Relaxed structures: R-3 ZnSnF6(01-12) on Cmcm Ta3N5(110)

2 cells of ZnSnF6(01-12) on 1 of Ta3N5(110), with [01-1-1] along [1-10]; the film is strained by +2.7% and −0.2% in the plane and +0.3% along its normal. The learned potential PET-MAD placed the film on the substrate, for up to three pairs of terminations. DFT then relaxed up to 6 Å on each side of the interface, with the rest of the substrate held and the rest of the film rigid, and the same atoms of each slab alone.

The interface (60 F, 70 N, 10 Sn, 42 Ta and 10 Zn atoms), relaxed in r2SCAN+rVV10:
192
Lattice="5.4743 0 0 0 10.272 0 0 0 57.6" pbc="T T F"
N 0.017 5.902 7.05
N 0.022 9.509 7.053
N 0.725 2.568 7.354
Ta 0.86 7.705 7.586
Ta 1.366 0.642 7.772
Ta 1.364 4.5 7.771
N 2.422 6.398 7.894
N 2.427 9.009 7.889
N 3.303 3.927 8.249
N 3.302 1.212 8.253
Ta 4.069 5.758 8.53
Ta 4.071 9.65 8.531
Ta 4.644 2.568 8.806
N 5.16 7.705 9.078
N 0.367 0.751 9.34
N 0.366 4.384 9.339
N 3.914 5.898 10.644
N 3.913 9.512 10.644
N 4.569 2.568 10.9
Ta 4.955 7.702 11.104
Ta 0.092 0.607 11.332
Ta 0.092 4.526 11.332
N 0.919 6.36 11.685
N 0.922 9.046 11.685
N 1.83 1.224 11.952
N 1.83 3.912 11.952
Ta 2.659 5.753 12.266
Ta 2.659 9.655 12.266
Ta 3.265 2.568 12.495
N 3.649 7.704 12.64
N 4.333 0.757 12.899
N 4.333 4.379 12.899
N 2.53 5.893 14.288
N 2.53 9.515 14.288
N 3.214 2.568 14.546
Ta 3.597 7.704 14.691
Ta 4.203 0.617 14.921
Ta 4.203 4.519 14.921
N 5.033 6.36 15.235
N 5.033 9.048 15.235
N 0.459 1.224 15.575
N 0.459 3.912 15.575
Ta 1.289 5.753 15.889
Ta 1.289 9.655 15.889
Ta 1.895 2.568 16.118
N 2.278 7.704 16.264
N 2.962 0.757 16.522
N 2.962 4.379 16.522
N 1.159 5.893 17.911
N 1.159 9.515 17.911
N 1.843 2.568 18.17
Ta 2.226 7.704 18.315
Ta 2.832 0.617 18.544
Ta 2.832 4.519 18.544
N 3.662 6.36 18.858
N 3.662 9.048 18.858
N 4.563 1.224 19.199
N 4.563 3.912 19.199
Ta 5.392 5.753 19.513
Ta 5.392 9.655 19.513
Ta 0.524 2.568 19.742
N 0.907 7.704 19.887
N 1.591 0.757 20.146
N 1.591 4.379 20.146
N 5.263 5.893 21.535
N 5.263 9.515 21.535
N 0.472 2.568 21.793
Ta 0.856 7.704 21.938
Ta 1.462 0.617 22.168
Ta 1.462 4.519 22.168
N 2.291 6.36 22.481
N 2.291 9.048 22.481
N 3.192 1.224 22.822
N 3.192 3.912 22.822
Ta 4.021 5.753 23.136
Ta 4.021 9.655 23.136
Ta 4.627 2.568 23.365
N 5.011 7.704 23.51
N 0.221 0.757 23.769
N 0.221 4.379 23.769
N 3.892 5.893 25.158
N 3.892 9.515 25.158
N 4.576 2.568 25.417
Ta 4.959 7.704 25.562
Ta 0.091 0.617 25.791
Ta 0.091 4.519 25.791
N 0.917 6.359 26.101
N 0.916 9.051 26.086
N 1.819 1.23 26.413
N 1.829 3.912 26.404
Ta 2.656 5.741 26.73
Ta 2.649 9.669 26.727
Ta 3.265 2.571 26.97
N 3.625 7.707 27.141
N 4.306 0.761 27.402
N 4.327 4.367 27.409
N 2.478 5.848 28.743
N 2.437 9.54 28.73
N 3.12 2.597 29.009
Ta 3.583 7.713 29.205
Ta 4.196 0.593 29.459
Ta 4.237 4.512 29.478
N 5.01 6.352 29.667
N 4.962 9.06 29.794
N 0.435 1.28 29.945
N 0.436 3.909 30.088
Ta 1.366 5.819 30.281
Ta 1.388 9.641 30.323
Ta 1.931 2.499 30.512
N 2.112 7.718 30.659
N 2.818 0.734 31.001
N 2.883 4.371 31.12
F 0.444 5.735 32.202
F 0.406 10.18 32.31
F 1.418 2.557 32.77
Zn 3.333 4.215 32.974
F 4.291 2.33 33.244
F 4.287 7.483 33.41
F 1.498 7.987 33.507
Sn 0.342 1.216 33.816
Sn 0.4 6.431 34.029
Zn 3.122 8.978 34.004
F 2.022 5.335 34.24
F 2.055 0.346 34.325
F 4.659 4.886 34.293
F 4.675 10.033 34.538
F 0.269 1.982 35.621
F 2.901 3.137 35.754
F 0.193 7.15 35.815
F 2.907 8.188 35.805
F 1.065 9.893 37.048
F 3.766 0.263 37.095
F 1.031 4.767 37.052
F 3.738 5.448 37.109
Zn 5.454 1.28 37.563
Sn 2.706 3.808 37.551
Sn 2.707 8.948 37.619
Zn 5.438 6.363 37.653
F 1.679 2.193 38.101
F 4.375 2.887 38.119
F 1.679 7.329 38.101
F 4.375 8.023 38.119
F 2.466 4.526 39.422
F 2.466 9.662 39.422
F 5.214 0.524 39.453
F 5.214 5.66 39.453
F 3.309 2.168 40.753
F 0.532 2.856 40.772
F 3.309 7.304 40.753
F 0.532 7.992 40.772
Sn 4.978 1.242 41.284
Zn 2.242 3.811 41.285
Sn 4.978 6.378 41.284
Zn 2.242 8.947 41.285
F 1.176 0.319 41.813
F 3.954 4.761 41.795
F 1.176 5.455 41.813
F 3.954 9.897 41.795
F 4.741 1.958 43.116
F 2.014 3.092 43.147
F 4.741 7.094 43.116
F 2.014 8.228 43.147
F 0.109 4.736 44.447
F 0.109 9.872 44.447
F 2.807 0.288 44.466
F 2.807 5.424 44.466
Zn 4.516 1.242 44.979
Sn 1.779 3.81 44.978
Zn 4.516 6.378 44.979
Sn 1.779 8.945 44.978
F 0.735 2.212 45.498
F 3.446 2.886 45.507
F 0.735 7.348 45.498
F 3.446 8.022 45.507
F 1.565 4.571 46.781
F 1.565 9.707 46.781
F 4.296 0.59 46.912
F 4.296 5.726 46.912
F 2.438 2.158 48.223
F 2.438 7.294 48.223
F 5.25 2.764 48.263
F 5.25 7.901 48.263
Zn 1.401 3.798 48.597
Zn 1.401 8.934 48.597
Sn 4.113 1.201 48.8
Sn 4.113 6.337 48.8
F 3.025 4.706 49.204
F 3.025 9.842 49.204
F 0.285 0.151 49.255
F 0.285 5.287 49.255
F 3.928 1.91 50.554
F 3.928 7.046 50.554

The strained slab of R-3 ZnSnF6(01-12) alone (60 F, 10 Sn and 10 Zn atoms), relaxed in r2SCAN+rVV10:
80
Lattice="5.4743 0 0 0 10.272 0 0 0 32" pbc="T T F"
F 0.525 0.607 6.724
F 0.525 5.743 6.724
F 4.191 2.338 8.051
F 1.449 2.921 8.104
F 4.191 7.474 8.051
F 1.449 8.057 8.104
Sn 0.363 1.29 8.482
Sn 0.363 6.426 8.482
Zn 3.078 3.816 8.727
Zn 3.078 8.952 8.727
F 2.032 0.332 9.045
F 4.707 4.865 9.021
F 2.032 5.468 9.045
F 4.707 10.001 9.021
F 0.18 1.899 10.37
F 0.18 7.036 10.37
F 2.906 3.048 10.534
F 2.906 8.184 10.534
F 3.741 0.259 11.805
F 1.039 4.728 11.792
F 3.741 5.395 11.805
F 1.039 9.864 11.792
Zn 5.441 1.245 12.277
Sn 2.697 3.804 12.339
Zn 5.441 6.381 12.277
Sn 2.697 8.94 12.339
F 1.671 2.187 12.827
F 4.367 2.881 12.844
F 1.671 7.323 12.827
F 4.367 8.017 12.844
F 2.457 4.52 14.148
F 2.457 9.656 14.148
F 5.205 0.518 14.178
F 5.205 5.654 14.178
F 3.3 2.162 15.478
F 0.524 2.85 15.498
F 3.3 7.298 15.478
F 0.524 7.986 15.498
Sn 4.97 1.236 16.01
Zn 2.233 3.805 16.011
Sn 4.97 6.372 16.01
Zn 2.233 8.941 16.011
F 1.167 0.313 16.538
F 3.946 4.755 16.521
F 1.167 5.449 16.538
F 3.946 9.891 16.521
F 4.732 1.952 17.842
F 4.732 7.088 17.842
F 2.006 3.086 17.872
F 2.006 8.222 17.872
F 2.799 0.282 19.192
F 0.101 4.73 19.172
F 2.799 5.418 19.192
F 0.101 9.866 19.172
Zn 4.508 1.236 19.705
Sn 1.77 3.804 19.704
Zn 4.508 6.373 19.705
Sn 1.77 8.94 19.704
F 0.727 2.206 20.224
F 3.437 2.88 20.233
F 0.727 7.342 20.224
F 3.437 8.016 20.233
F 1.557 4.565 21.506
F 1.557 9.701 21.506
F 4.288 0.584 21.638
F 4.288 5.72 21.638
F 2.43 2.152 22.949
F 2.43 7.288 22.949
F 5.242 2.759 22.988
F 5.242 7.895 22.988
Zn 1.393 3.792 23.323
Zn 1.393 8.928 23.323
Sn 4.104 1.196 23.526
Sn 4.104 6.332 23.526
F 3.017 4.7 23.929
F 3.017 9.836 23.929
F 0.277 0.145 23.98
F 0.277 5.282 23.98
F 3.919 1.904 25.279
F 3.919 7.04 25.279
